Relaxed point defects in Zn5Mg4Al5BeNaLi4Te20 (I-4)

Each is one defect in a periodic cell, named by the atoms that it adds and removes. Nearby atoms may have rearranged, and its site needn't be the most stable one. Unless it was free, the lattice is the bulk crystal's, which may come from another functional.

One Al vacancy (Al9Be2Li8Mg8Na2Te40Zn10, charge -3), relaxed in r2SCAN:
79
Lattice="0 0 12.2809 14.0416 0 0 0 14.0416 0" pbc="T T T"
Al 12.618 4.188 0.082
Mg 2.809 5.611 0.119
Mg 11.27 8.429 0.07
Al 1.463 9.869 0.11
Te 2.137 0.707 1.421
Te 6.153 2.215 1.461
Te 9.032 7.656 1.533
Te 7.892 11.759 1.463
Te 11.89 13.35 1.461
Te 10.607 3.443 1.599
Te 5.054 6.355 1.594
Te 3.453 10.663 1.591
Te 0.522 5.035 1.68
Te 13.514 9.024 1.672
Li 1.456 2.815 3.026
Zn 11.288 1.338 3.083
Zn 5.666 4.259 3.084
Li 9.839 5.597 3.118
Be 0.008 7.043 3.095
Zn 8.269 9.639 3.147
Li 12.571 11.214 3.076
Zn 2.85 12.822 3.142
Li 4.297 8.51 3.164
Na 6.876 13.95 3.171
Te 12.046 6.515 4.49
Te 1.989 7.575 4.477
Te 0.646 12.064 4.526
Te 13.39 1.979 4.558
Te 3.586 3.569 4.566
Te 10.416 10.477 4.564
Te 9.263 0.814 4.683
Te 7.718 4.829 4.669
Te 6.333 9.237 4.745
Te 4.726 13.04 4.813
Mg 12.644 4.237 6.035
Al 2.862 5.616 6.041
Zn 6.959 7.091 5.975
Mg 4.29 1.284 6.12
Al 11.17 8.488 6.071
Mg 1.496 9.882 6.137
Al 0.026 14.011 6.15
Al 8.439 2.794 6.198
Mg 9.702 12.593 6.352
Te 0.869 4.777 7.564
Te 4.852 6.346 7.586
Te 9.15 7.703 7.583
Te 13.172 9.288 7.561
Te 3.635 10.473 7.641
Te 2.014 0.66 7.731
Te 10.473 3.573 7.692
Te 12.058 13.388 7.726
Te 6.507 1.997 7.793
Te 7.502 12.111 7.815
Li 5.581 4.207 9.105
Zn 4.156 8.492 9.104
Li 8.413 9.958 9.096
Zn 1.384 2.741 9.194
Zn 9.76 5.675 9.153
Na 0.054 7.061 9.198
Zn 12.682 11.298 9.222
Li 2.876 12.494 9.187
Be 7.139 14.005 9.182
Li 11.219 1.436 9.253
Te 5.067 13.533 10.606
Te 9.047 0.574 10.681
Te 3.451 3.463 10.696
Te 7.685 5.021 10.676
Te 6.331 8.993 10.654
Te 10.601 10.596 10.702
Te 13.364 2.172 10.811
Te 11.812 6.148 10.808
Te 0.697 11.878 10.813
Te 2.258 7.868 10.904
Al 4.19 1.408 12.176
Mg 8.413 2.804 12.229
Al 7.015 7.039 12.245
Mg 5.633 11.249 12.17
Al 9.833 12.608 12.219
Zn 0.001 14.024 12.262

One Al vacancy (Al9Be2Li8Mg8Na2Te40Zn10, charge -2, atomic moments summing to 0.6 μB), relaxed in r2SCAN:
79
Lattice="0 0 12.2809 14.0416 0 0 0 14.0416 0" pbc="T T T"
Mg 2.815 5.675 0.038
Zn 0.009 14.038 0.01
Al 12.62 4.191 0.087
Mg 11.271 8.427 0.066
Al 1.482 9.901 0.082
Te 2.16 0.7 1.468
Te 6.165 2.144 1.531
Te 9.03 7.666 1.535
Te 7.898 11.771 1.477
Te 11.889 13.354 1.462
Te 10.611 3.452 1.606
Te 0.551 5.06 1.639
Te 5.053 6.326 1.566
Te 13.542 9.022 1.636
Te 3.473 10.657 1.595
Li 1.447 2.844 3.027
Li 12.545 11.193 3.031
Zn 11.262 1.335 3.072
Zn 5.668 4.239 3.081
Li 9.853 5.606 3.117
Be 0.028 7.045 3.067
Li 4.322 8.475 3.131
Zn 8.276 9.651 3.148
Zn 2.817 12.773 3.164
Na 6.779 13.825 3.295
Te 13.365 1.99 4.543
Te 12.074 6.521 4.472
Te 2.02 7.559 4.454
Te 0.594 12.076 4.511
Te 3.595 3.544 4.584
Te 10.419 10.473 4.568
Te 9.226 0.798 4.665
Te 7.728 4.814 4.653
Te 6.333 9.202 4.74
Te 4.608 12.861 5.021
Mg 12.64 4.245 6.034
Al 2.863 5.606 6.046
Zn 7.016 7.068 5.957
Mg 1.424 9.86 6.024
Al 11.193 8.48 6.059
Al 14.018 14.03 6.143
Mg 4.241 1.279 6.194
Al 8.439 2.783 6.19
Mg 9.668 12.587 6.339
Te 0.87 4.788 7.57
Te 4.883 6.362 7.561
Te 9.177 7.687 7.577
Te 13.188 9.294 7.564
Te 3.543 10.6 7.612
Te 1.956 0.681 7.736
Te 10.474 3.557 7.686
Te 12.021 13.39 7.715
Te 6.498 1.983 7.783
Te 7.482 12.094 7.844
Zn 4.333 8.528 9.028
Li 5.59 4.207 9.103
Li 8.468 9.94 9.079
Zn 1.38 2.767 9.222
Zn 9.764 5.653 9.152
Na 0.031 7.056 9.215
Zn 12.672 11.316 9.213
Be 7.128 14.011 9.195
Li 11.227 1.44 9.268
Li 2.862 12.631 9.252
Te 5.072 13.547 10.624
Te 9.042 0.582 10.68
Te 3.467 3.463 10.703
Te 7.688 5 10.681
Te 6.393 9.02 10.652
Te 10.611 10.603 10.71
Te 13.376 2.171 10.829
Te 11.8 6.14 10.814
Te 2.324 7.971 10.784
Te 0.694 11.908 10.807
Al 4.203 1.42 12.208
Al 7.027 7.02 12.241
Mg 5.655 11.265 12.179
Al 9.835 12.622 12.215
Mg 8.407 2.787 12.261

One interstitial Te atom (Al10Be2Li8Mg8Na2Te41Zn10, charge -2), loosely relaxed in r2SCAN:
81
Lattice="0 0 12.2809 14.0416 0 0 0 14.0416 0" pbc="T T T"
Mg 8.421 2.866 0.021
Zn 0.045 13.985 0.065
Al 12.682 4.009 0.327
Te 7.943 11.763 1.377
Te 2.196 0.712 1.484
Te 6.138 2.223 1.493
Te 4.952 6.202 1.476
Te 9.026 7.643 1.491
Te 3.332 10.678 1.456
Te 11.917 13.372 1.546
Te 13.463 8.985 1.613
Te 10.574 3.405 1.753
Te 0.602 4.975 1.79
Li 3.832 8.328 2.648
Zn 8.304 9.674 3.039
Li 1.451 2.763 3.106
Zn 5.58 4.228 3.123
Be 14.01 7.019 3.059
Li 12.546 11.159 3.053
Zn 2.9 12.747 3.097
Na 6.94 13.927 3.065
Zn 11.241 1.309 3.187
Li 9.806 5.635 3.16
Te 5.915 9.152 4.01
Te 1.946 7.511 4.442
Te 0.683 12.177 4.415
Te 12.034 6.559 4.472
Te 13.343 2.038 4.599
Te 3.538 3.496 4.644
Te 10.371 10.459 4.573
Te 9.165 0.827 4.732
Te 7.626 4.901 4.67
Te 4.855 12.988 4.839
Zn 6.523 7.145 5.719
Mg 1.731 9.989 5.812
Al 14.033 0.016 6.128
Mg 12.555 4.305 6.065
Al 2.661 5.53 6.081
Al 11.455 8.579 6.112
Mg 4.265 1.263 6.229
Al 8.357 2.85 6.208
Al 5.939 10.722 6.299
Mg 9.721 12.602 6.318
Te 7.665 8.934 7.088
Te 13.554 9.634 7.33
Te 4.665 6.329 7.513
Te 1.961 0.667 7.739
Te 10.416 3.516 7.676
Te 0.709 4.813 7.675
Te 3.685 10.484 7.691
Te 12.019 13.462 7.695
Te 6.422 2.111 7.83
Te 7.555 12.313 7.994
Te 10.613 7.72 8.37
Na 13.637 7.242 9.042
Li 5.532 4.319 9.119
Zn 12.735 11.373 9.131
Zn 1.298 2.744 9.238
Zn 4.142 8.367 9.152
Li 2.902 12.609 9.227
Be 7.049 0.208 9.293
Li 11.234 1.475 9.291
Zn 9.869 5.469 9.328
Li 8.439 9.941 9.382
Te 9.051 0.666 10.711
Te 3.414 3.459 10.651
Te 7.664 5.019 10.682
Te 2.053 7.859 10.735
Te 10.708 10.701 10.729
Te 5.053 13.59 10.654
Te 6.212 8.969 10.751
Te 0.702 11.937 10.77
Te 13.373 2.076 10.92
Te 11.924 5.867 11.05
Al 4.175 1.477 12.204
Mg 11.267 8.33 12.216
Mg 5.613 11.267 12.195
Al 9.923 12.699 12.22
Mg 2.668 5.612 12.269
Al 6.972 7.001 12.274
Al 1.335 9.867 12.274

One interstitial Te atom (Al10Be2Li8Mg8Na2Te41Zn10, charge -1, atomic moments summing to 0.6 μB), loosely relaxed in r2SCAN:
81
Lattice="0 0 12.2809 14.0416 0 0 0 14.0416 0" pbc="T T T"
Mg 8.421 2.85 0
Mg 2.699 5.614 0.023
Mg 11.262 8.393 0.009
Al 1.365 9.869 0.019
Zn 0.045 14.002 0.065
Al 12.673 4.064 0.261
Te 7.925 11.78 1.39
Te 2.206 0.685 1.489
Te 6.134 2.229 1.47
Te 4.978 6.248 1.502
Te 9.019 7.654 1.522
Te 3.383 10.655 1.471
Te 11.914 13.384 1.536
Te 13.486 9.005 1.639
Te 10.58 3.439 1.704
Te 0.577 4.996 1.764
Li 3.838 8.333 2.728
Zn 8.318 9.704 3.037
Li 12.58 11.193 3.045
Zn 11.253 1.344 3.143
Li 1.445 2.769 3.063
Zn 5.569 4.225 3.101
Be 14.002 7.024 3.067
Zn 2.896 12.709 3.103
Na 6.937 13.959 3.064
Li 9.806 5.634 3.162
Te 5.948 9.177 4.114
Te 12.028 6.55 4.491
Te 1.931 7.507 4.464
Te 0.701 12.139 4.456
Te 13.362 2.011 4.57
Te 3.528 3.499 4.621
Te 10.409 10.47 4.554
Te 9.182 0.859 4.701
Te 7.621 4.878 4.655
Te 4.856 13.015 4.844
Zn 6.446 7.005 5.749
Mg 1.7 9.95 5.876
Mg 12.571 4.257 6.033
Al 0.008 0.01 6.131
Al 2.649 5.513 6.073
Al 11.464 8.584 6.1
Mg 4.252 1.291 6.234
Al 8.361 2.846 6.212
Al 5.902 10.851 6.316
Mg 9.775 12.645 6.26
Te 7.726 8.849 6.928
Te 13.518 9.573 7.413
Te 4.639 6.287 7.554
Te 1.969 0.666 7.747
Te 10.424 3.537 7.671
Te 0.701 4.79 7.662
Te 3.699 10.461 7.721
Te 12.037 13.45 7.701
Te 6.431 2.084 7.828
Te 7.603 12.27 7.952
Te 10.291 7.817 8.304
Li 5.532 4.272 9.144
Na 13.706 7.194 9.082
Zn 1.303 2.742 9.243
Zn 4.159 8.344 9.182
Zn 12.719 11.375 9.178
Li 2.886 12.602 9.234
Be 7.047 0.171 9.273
Li 11.233 1.473 9.28
Zn 9.865 5.464 9.332
Li 8.437 9.961 9.339
Te 5.055 13.57 10.631
Te 9.043 0.644 10.689
Te 3.409 3.457 10.671
Te 7.664 5.019 10.678
Te 6.262 8.964 10.705
Te 2.081 7.857 10.766
Te 10.684 10.705 10.752
Te 0.703 11.932 10.792
Te 13.365 2.097 10.906
Te 11.879 5.967 11.014
Al 4.175 1.457 12.194
Mg 5.63 11.258 12.165
Al 9.91 12.706 12.234
Al 6.993 7.007 12.269

One interstitial Mg atom (Al10Be2Li8Mg9Na2Te40Zn10, charge +1, atomic moments summing to 0.5 μB), loosely relaxed in r2SCAN:
81
Lattice="0 0 12.2809 14.0416 0 0 0 14.0416 0" pbc="T T T"
Zn 0.018 0.062 0.049
Al 7.024 7.008 -0.001
Al 12.605 4.203 0.064
Mg 2.83 5.638 0.08
Mg 11.268 8.425 0.092
Al 1.451 9.867 0.118
Te 6.157 2.254 1.447
Te 7.878 11.819 1.431
Te 11.879 13.38 1.445
Te 2.177 0.741 1.489
Te 10.582 3.418 1.532
Te 0.556 5.024 1.6
Te 5.048 6.373 1.609
Te 9.023 7.665 1.586
Te 3.504 10.575 1.591
Te 13.532 8.992 1.669
Li 12.562 11.213 2.896
Zn 2.915 12.723 2.923
Zn 11.286 1.371 3.025
Li 1.457 2.879 3.029
Be 14.04 6.959 3.027
Zn 8.249 9.732 2.966
Na 6.982 -0.001 3.092
Zn 5.662 4.273 3.084
Li 9.787 5.51 3.069
Li 4.206 8.442 3.155
Te 12.044 6.298 4.307
Te 13.394 1.979 4.503
Te 1.97 7.513 4.458
Te 3.584 3.572 4.563
Te 10.356 10.56 4.585
Te 0.716 12.045 4.573
Te 9.25 0.946 4.665
Te 7.68 4.885 4.687
Te 6.338 9.186 4.698
Te 4.734 13.197 4.747
Mg 12.613 4.193 6.013
Al 11.167 8.235 5.97
Mg 12.547 11.276 6.025
Al 0.076 0.102 6.136
Al 2.814 5.578 6.056
Mg 1.515 9.711 6.108
Al 8.436 2.882 6.232
Zn 6.965 6.996 6.165
Al 5.588 11.207 6.231
Mg 9.61 12.767 6.222
Mg 4.232 1.451 6.262
Te 0.823 4.759 7.551
Te 4.816 6.332 7.609
Te 9.105 7.664 7.594
Te 10.468 3.588 7.722
Te 13.224 9.273 7.674
Te 12.062 13.388 7.726
Te 2.001 0.674 7.777
Te 6.501 2 7.813
Te 3.597 10.463 7.753
Te 7.502 12.054 7.854
Li 8.497 9.827 9.141
Be 6.996 0.019 9.227
Zn 1.352 2.792 9.236
Li 5.574 4.202 9.151
Zn 9.717 5.657 9.197
Zn 4.311 8.379 9.215
Li 11.179 1.51 9.318
Na 0.049 6.954 9.291
Li 2.842 12.597 9.268
Zn 12.813 11.297 9.396
Te 9.003 0.507 10.608
Te 5.019 13.537 10.63
Te 3.443 3.469 10.689
Te 7.653 5.011 10.698
Te 6.403 9.002 10.684
Te 10.632 10.596 10.698
Te 13.362 2.165 10.818
Te 11.755 6.168 10.826
Te 2.284 7.924 10.857
Te 0.773 11.961 10.932
Al 4.195 1.462 12.194
Mg 8.412 2.769 12.176
Mg 5.637 11.251 12.15
Al 9.865 12.609 12.187

One interstitial Be atom (Al10Be3Li8Mg8Na2Te40Zn10, charge +2), relaxed in r2SCAN:
81
Lattice="0 0 12.2809 14.0416 0 0 0 14.0416 0" pbc="T T T"
Al 7.031 7.019 0
Al 12.6 4.195 0.063
Mg 2.788 5.643 0.112
Mg 11.277 8.4 0.088
Al 1.443 9.84 0.072
Te 6.148 2.244 1.436
Te 11.877 13.385 1.436
Te 2.126 0.718 1.45
Te 7.871 11.896 1.461
Te 10.574 3.459 1.553
Te 0.511 5.029 1.649
Te 5.048 6.379 1.592
Te 9.038 7.686 1.597
Te 3.479 10.557 1.566
Te 13.53 9.018 1.656
Zn 8.245 9.781 2.903
Li 12.591 11.229 2.902
Zn 2.871 12.705 2.86
Zn 11.28 1.39 3.017
Li 1.454 2.863 3.032
Be 0.014 7.023 3.038
Zn 5.665 4.276 3.058
Li 9.843 5.568 3.123
Na 6.872 0.023 3.174
Li 4.27 8.454 3.155
Te 12.061 6.497 4.444
Te 2.016 7.518 4.432
Te 13.37 2.017 4.517
Te 3.595 3.573 4.548
Te 9.243 0.908 4.65
Te 0.578 12.035 4.639
Te 7.703 4.871 4.663
Te 6.417 9.21 4.706
Te 10.534 10.537 4.666
Te 4.601 13.163 4.767
Mg 12.646 4.25 6.049
Al 2.855 5.583 6.05
Al 11.123 8.343 6.042
Mg 1.555 9.741 6.013
Be 12.578 11.325 5.964
Al 0.076 0.133 6.132
Zn 7.019 6.981 6.14
Al 8.438 2.861 6.219
Al 5.557 11.201 6.227
Mg 9.601 12.741 6.227
Mg 4.213 1.462 6.264
Te 13.142 9.414 7.453
Te 0.863 4.81 7.572
Te 4.87 6.341 7.595
Te 9.162 7.668 7.626
Te 12.078 13.217 7.585
Te 10.481 3.574 7.698
Te 1.98 0.707 7.787
Te 6.494 2.004 7.802
Te 3.578 10.432 7.756
Te 7.472 12.061 7.835
Na 14.036 7.106 9.144
Li 8.449 9.842 9.128
Be 6.987 0.029 9.222
Li 11.189 1.441 9.225
Li 5.576 4.207 9.167
Zn 9.775 5.613 9.223
Zn 4.308 8.355 9.231
Li 2.845 12.607 9.232
Zn 1.346 2.82 9.254
Zn 12.689 11.296 9.42
Te 9.011 0.521 10.58
Te 5.01 13.541 10.623
Te 3.428 3.492 10.712
Te 7.68 5.031 10.694
Te 6.39 9.018 10.7
Te 10.566 10.575 10.717
Te 13.332 2.162 10.79
Te 11.816 6.172 10.801
Te 2.241 7.885 10.82
Te 0.728 11.91 10.84
Al 4.177 1.464 12.187
Mg 8.409 2.776 12.176
Mg 5.637 11.276 12.163
Al 9.853 12.642 12.183
Zn 14.023 0.042 12.265

One interstitial Al atom (Al11Be2Li8Mg8Na2Te40Zn10, charge +3), relaxed in r2SCAN:
81
Lattice="0 0 12.2809 14.0416 0 0 0 14.0416 0" pbc="T T T"
Al 12.599 4.192 0.084
Mg 2.8 5.643 0.132
Mg 11.285 8.391 0.1
Al 1.46 9.837 0.082
Te 2.14 0.743 1.428
Te 6.15 2.223 1.449
Te 11.88 13.38 1.431
Te 7.854 11.91 1.468
Te 10.573 3.448 1.565
Te 5.062 6.372 1.6
Te 9.036 7.647 1.585
Te 3.525 10.525 1.553
Te 0.514 5.027 1.659
Te 13.545 9.011 1.662
Zn 3.07 12.756 2.712
Zn 8.07 9.708 2.772
Li 12.6 11.224 2.857
Zn 11.273 1.377 3.01
Li 1.465 2.867 3.039
Be 0.024 7.016 3.041
Zn 5.671 4.267 3.054
Li 9.835 5.547 3.137
Na 6.862 0.021 3.224
Li 4.279 8.431 3.173
Te 12.061 6.488 4.435
Te 2.02 7.509 4.432
Te 13.375 1.997 4.503
Te 3.602 3.569 4.545
Te 9.251 0.905 4.654
Te 7.703 4.856 4.664
Te 6.415 9.184 4.722
Te 10.475 10.505 4.691
Te 0.655 12.039 4.667
Te 4.573 13.159 4.792
Mg 12.638 4.232 6.028
Al 2.863 5.573 6.043
Al 12.586 11.309 6.008
Zn 7.015 6.942 6.148
Al 11.109 8.268 6.073
Mg 1.602 9.672 6.066
Al 0.112 0.184 6.162
Al 8.435 2.856 6.223
Al 5.56 11.189 6.222
Mg 4.223 1.483 6.271
Mg 9.558 12.787 6.272
Te 0.858 4.783 7.529
Te 4.867 6.329 7.597
Te 9.147 7.644 7.645
Te 13.164 9.285 7.563
Te 10.486 3.572 7.685
Te 12.077 13.294 7.678
Te 2.005 0.719 7.818
Te 6.502 1.992 7.804
Te 3.599 10.426 7.776
Te 7.458 12.046 7.85
Li 5.574 4.193 9.149
Li 8.455 9.832 9.112
Be 6.977 0.022 9.225
Zn 9.763 5.585 9.232
Zn 4.332 8.344 9.234
Li 2.859 12.602 9.229
Zn 1.351 2.85 9.259
Na 0.054 6.946 9.257
Li 11.136 1.571 9.358
Zn 12.696 11.283 9.509
Te 8.996 0.5 10.597
Te 5.005 13.546 10.617
Te 3.436 3.514 10.704
Te 7.666 4.991 10.685
Te 6.419 8.993 10.69
Te 10.549 10.557 10.727
Te 13.352 2.171 10.807
Te 11.787 6.155 10.823
Te 2.278 7.891 10.84
Te 0.758 11.913 10.856
Mg 5.656 11.266 12.121
Al 4.192 1.486 12.167
Mg 8.404 2.759 12.195
Al 9.85 12.628 12.192
Zn 14.031 0.044 12.267
Al 7.031 6.981 12.264

Te in place of one Na atom (Al10Be2Li8Mg8NaTe41Zn10, charge +1), loosely relaxed in r2SCAN:
80
Lattice="0 0 12.2809 14.0416 0 0 0 14.0416 0" pbc="T T T"
Al 7.018 7.002 0.003
Mg 11.243 8.311 0.049
Zn 14.008 0.002 0.053
Al 12.545 4.205 0.079
Al 1.354 9.901 0.136
Mg 2.738 5.522 0.152
Te 6.133 2.258 1.439
Te 2.142 0.684 1.469
Te 7.863 11.781 1.475
Te 11.867 13.333 1.494
Te 10.548 3.431 1.584
Te 4.996 6.374 1.573
Te 9.002 7.648 1.593
Te 3.432 10.592 1.565
Te 0.469 5.006 1.682
Te 13.466 8.987 1.665
Li 1.431 2.819 3.037
Na 7.025 0.023 3.077
Zn 11.286 1.363 3.054
Zn 5.647 4.287 3.066
Li 9.822 5.558 3.124
Be 14.027 7.008 3.056
Li 4.203 8.471 3.115
Zn 8.366 9.739 3.076
Li 12.598 11.199 3.06
Zn 2.739 12.683 3.054
Te 1.979 7.537 4.438
Te 12.043 6.475 4.482
Te 13.378 1.978 4.562
Te 3.586 3.559 4.551
Te 10.433 10.452 4.57
Te 0.68 12.034 4.563
Te 9.282 0.86 4.714
Te 7.687 4.848 4.681
Te 6.332 9.163 4.693
Te 4.764 13.173 4.691
Mg 12.51 4.191 6.027
Al 2.88 5.609 6.001
Al 11.079 8.379 6.02
Zn 7.016 6.995 6.136
Mg 1.467 9.764 6.056
Al 14.033 14.021 6.142
Mg 4.241 1.396 6.229
Al 8.426 2.82 6.232
Al 5.601 11.213 6.215
Mg 9.782 12.629 6.241
Te 13.056 9.499 7.438
Te 0.881 4.658 7.507
Te 4.854 6.329 7.606
Te 9.15 7.658 7.633
Te 1.962 0.714 7.727
Te 10.432 3.56 7.747
Te 3.584 10.486 7.734
Te 12.041 13.362 7.737
Te 6.481 1.975 7.816
Te 7.534 12.048 7.815
Te 0.715 7.385 8.59
Zn 4.411 8.435 9.145
Li 8.495 9.853 9.133
Li 5.59 4.187 9.162
Be 7.015 14.033 9.223
Li 11.188 1.417 9.26
Zn 9.814 5.642 9.272
Li 2.822 12.642 9.252
Zn 1.323 2.678 9.372
Zn 12.621 11.377 9.368
Te 8.999 0.495 10.634
Te 5.021 13.516 10.623
Te 3.435 3.447 10.707
Te 7.684 5.026 10.696
Te 6.429 9.023 10.702
Te 11.916 6.139 10.751
Te 10.58 10.557 10.751
Te 0.688 11.904 10.836
Te 13.295 2.132 10.866
Te 2.431 7.932 10.936
Al 4.173 1.413 12.21
Mg 8.401 2.769 12.184
Mg 5.621 11.259 12.188
Al 9.833 12.594 12.233

Te in place of one Na atom (Al10Be2Li8Mg8NaTe41Zn10, charge +3), relaxed in r2SCAN:
80
Lattice="0 0 12.2809 14.0416 0 0 0 14.0416 0" pbc="T T T"
Al 12.679 4.092 0.14
Al 1.361 9.941 0.134
Zn 0 14.04 0.061
Mg 2.831 5.499 0.152
Mg 11.209 8.542 0.151
Te 2.163 0.669 1.468
Te 6.143 2.269 1.462
Te 7.895 11.766 1.466
Te 11.877 13.366 1.465
Te 10.592 3.469 1.555
Te 5.027 6.382 1.589
Te 9.012 7.653 1.587
Te 3.445 10.568 1.552
Te 0.542 5.032 1.675
Te 13.499 9 1.672
Zn 11.305 1.381 3.045
Li 1.458 2.801 3.017
Li 12.588 11.233 3.012
Zn 2.73 12.649 3.048
Na 7.022 -0.001 3.071
Zn 5.634 4.286 3.089
Li 9.828 5.565 3.123
Be 0 7.016 3.072
Li 4.214 8.473 3.12
Zn 8.407 9.749 3.092
Te 13.406 1.989 4.541
Te 12.058 6.476 4.469
Te 1.983 7.562 4.467
Te 0.631 12.048 4.547
Te 3.551 3.574 4.586
Te 10.491 10.466 4.579
Te 9.293 0.874 4.679
Te 7.692 4.856 4.67
Te 6.346 9.18 4.669
Te 4.748 13.157 4.671
Mg 12.523 4.183 5.985
Al 2.925 5.657 6.004
Al 11.117 8.385 6.002
Mg 1.507 9.85 5.99
Al 14.039 -0.001 6.137
Zn 7.02 7.019 6.078
Mg 4.275 1.384 6.218
Al 8.427 2.816 6.199
Al 5.611 11.219 6.2
Mg 9.767 12.647 6.222
Te 0.882 4.675 7.559
Te 4.895 6.313 7.6
Te 9.146 7.722 7.596
Te 13.147 9.359 7.554
Te 1.983 0.719 7.702
Te 10.465 3.53 7.717
Te 3.57 10.502 7.715
Te 12.056 13.318 7.706
Te 6.504 1.979 7.8
Te 7.534 12.055 7.801
Zn 9.685 5.621 9.043
Zn 4.353 8.416 9.05
Li 5.646 4.174 9.168
Te 0 7.007 9.207
Li 8.402 9.862 9.165
Be 7.022 14.039 9.208
Li 11.199 1.376 9.253
Li 2.843 12.659 9.251
Zn 1.401 2.65 9.372
Zn 12.642 11.382 9.37
Te 9.003 0.513 10.616
Te 5.038 13.524 10.615
Te 3.485 3.442 10.703
Te 7.75 5.039 10.712
Te 6.296 9.004 10.708
Te 10.554 10.598 10.701
Te 13.337 2.125 10.821
Te 0.702 11.915 10.82
Te 11.712 6.136 10.859
Te 2.341 7.901 10.873
Al 4.203 1.402 12.219
Mg 8.409 2.746 12.196
Mg 5.63 11.292 12.196
Al 9.834 12.633 12.22
Al 7.018 7.021 12.277

Te in place of one Na atom (Al10Be2Li8Mg8NaTe41Zn10, charge -1), loosely relaxed in r2SCAN:
80
Lattice="0 0 12.2809 14.0416 0 0 0 14.0416 0" pbc="T T T"
Al 1.147 10.275 0.474
Te 7.752 11.661 1.311
Te 6.144 2.137 1.408
Te 2.063 0.756 1.472
Te 10.595 3.478 1.494
Te 5.024 6.248 1.522
Te 9.01 7.646 1.533
Te 11.785 13.387 1.451
Te 0.507 5.162 1.561
Te 13.277 9.105 1.804
Te 3.356 10.894 1.876
Li 1.348 2.94 2.939
Zn 11.257 1.419 3.036
Zn 5.653 4.186 3.017
Li 4.144 8.452 2.992
Zn 8.379 9.751 3.028
Na 7.002 13.901 3.028
Li 9.882 5.574 3.063
Be 14.004 7.071 3.065
Li 12.495 11.343 3.133
Zn 2.683 12.965 3.294
Te 1.975 7.548 4.439
Te 13.35 2.01 4.55
Te 3.544 3.48 4.473
Te 12.036 6.502 4.475
Te 7.751 4.763 4.554
Te 6.31 9.162 4.601
Te 10.394 10.479 4.604
Te 9.242 0.843 4.669
Te 0.609 12.068 4.651
Te 4.789 13.255 4.832
Al 2.835 5.524 5.94
Zn 7.121 6.968 5.944
Mg 12.618 4.263 6.057
Al 11.234 8.466 6.088
Mg 1.31 9.735 6.117
Al 13.972 0.028 6.182
Al 8.438 2.808 6.212
Al 5.55 11.151 6.218
Mg 4.19 1.464 6.327
Mg 9.761 12.644 6.25
Te 5.018 6.128 7.318
Te 0.868 4.82 7.548
Te 9.167 7.65 7.527
Te 10.464 3.55 7.701
Te 13.177 9.061 7.722
Te 3.557 10.333 7.705
Te 1.929 0.653 7.769
Te 6.5 1.97 7.836
Te 7.506 12 7.801
Te 12.006 13.338 7.761
Zn 4.232 8.037 8.911
Li 8.445 9.766 9.115
Zn 1.361 2.798 9.198
Li 5.612 4.186 9.182
Zn 9.877 5.681 9.193
Zn 12.648 11.187 9.189
Be 6.964 13.974 9.216
Li 11.188 1.417 9.271
Li 2.761 12.498 9.255
Te 1.885 7.036 9.737
Te 6.318 8.823 10.527
Te 8.962 0.474 10.598
Te 12.025 6.255 10.599
Te 4.971 13.404 10.617
Te 3.463 3.371 10.692
Te 7.772 4.99 10.655
Te 10.556 10.554 10.68
Te 13.33 2.241 10.788
Te 0.557 12.004 10.866
Te 2.806 8.649 11.778
Mg 2.718 5.711 12.13
Mg 5.372 10.999 12.107
Al 4.137 1.34 12.186
Mg 8.403 2.743 12.169
Al 7.02 6.947 12.234
Al 9.776 12.556 12.178
Zn 13.924 0.111 12.268
Al 12.59 4.319 12.259
Mg 11.246 8.344 12.263

Te in place of one Na atom (Al10Be2Li8Mg8NaTe41Zn10, charge -3), loosely relaxed in r2SCAN:
80
Lattice="0 0 12.2809 14.0416 0 0 0 14.0416 0" pbc="T T T"
Al 1.424 9.751 0.003
Mg 11.373 8.218 0.11
Zn 0.05 13.968 0.052
Al 12.747 4.033 0.427
Te 7.881 11.741 1.336
Te 2.263 0.708 1.424
Te 6.249 2.25 1.383
Te 4.972 6.301 1.505
Te 3.452 10.559 1.493
Te 11.929 13.276 1.532
Te 8.974 7.65 1.556
Te 10.599 3.245 1.717
Te 13.591 8.973 1.698
Te 0.73 4.921 1.858
Zn 5.61 4.224 3.039
Li 4.048 8.381 3.026
Zn 8.313 9.737 3.034
Zn 2.87 12.716 2.967
Na 7.115 14.009 2.998
Li 9.811 5.502 3.061
Be 0.042 6.958 3.096
Li 12.633 11.135 3.145
Zn 11.355 1.259 3.25
Li 1.425 2.662 3.193
Te 11.997 6.534 4.297
Te 0.791 12.21 4.431
Te 6.159 9.204 4.512
Te 10.336 10.437 4.5
Te 3.6 3.479 4.604
Te 7.635 4.811 4.633
Te 1.976 7.481 4.58
Te 4.867 13.172 4.682
Te 9.255 0.746 4.785
Te 13.317 2.149 4.762
Zn 6.778 7.042 5.991
Mg 1.524 9.889 5.972
Al 2.794 5.464 6.135
Al 14.004 0.052 6.162
Al 8.424 2.792 6.203
Al 11.226 8.409 6.152
Al 5.642 11.17 6.204
Mg 4.235 1.334 6.276
Mg 9.96 12.553 6.319
Mg 12.562 4.861 6.486
Te 13.094 10.295 6.933
Te 8.795 7.806 7.349
Te 4.82 6.278 7.59
Te 10.357 3.602 7.715
Te 3.629 10.438 7.716
Te 2.002 0.583 7.761
Te 6.491 1.949 7.823
Te 0.982 4.773 7.813
Te 7.595 12 7.82
Te 12.019 13.681 7.888
Te 12.241 7.228 8.214
Zn 10.03 5.978 8.895
Li 5.73 4.227 9.197
Zn 4.105 8.267 9.221
Li 8.431 9.75 9.196
Zn 12.684 11.407 9.235
Be 7.07 14.001 9.201
Zn 1.416 2.664 9.268
Li 2.834 12.541 9.262
Li 11.23 1.7 9.429
Te 9.057 0.48 10.637
Te 7.895 5.11 10.618
Te 1.92 7.795 10.614
Te 5.058 13.498 10.59
Te 3.529 3.455 10.672
Te 6.243 8.919 10.661
Te 10.678 10.47 10.713
Te 0.71 11.86 10.843
Te 13.458 2.105 10.978
Te 11.99 5.859 11.188
Mg 8.538 2.849 12.13
Mg 5.614 11.197 12.118
Al 4.265 1.451 12.158
Mg 2.684 5.649 12.246
Al 7.016 6.951 12.24
Al 9.941 12.53 12.189
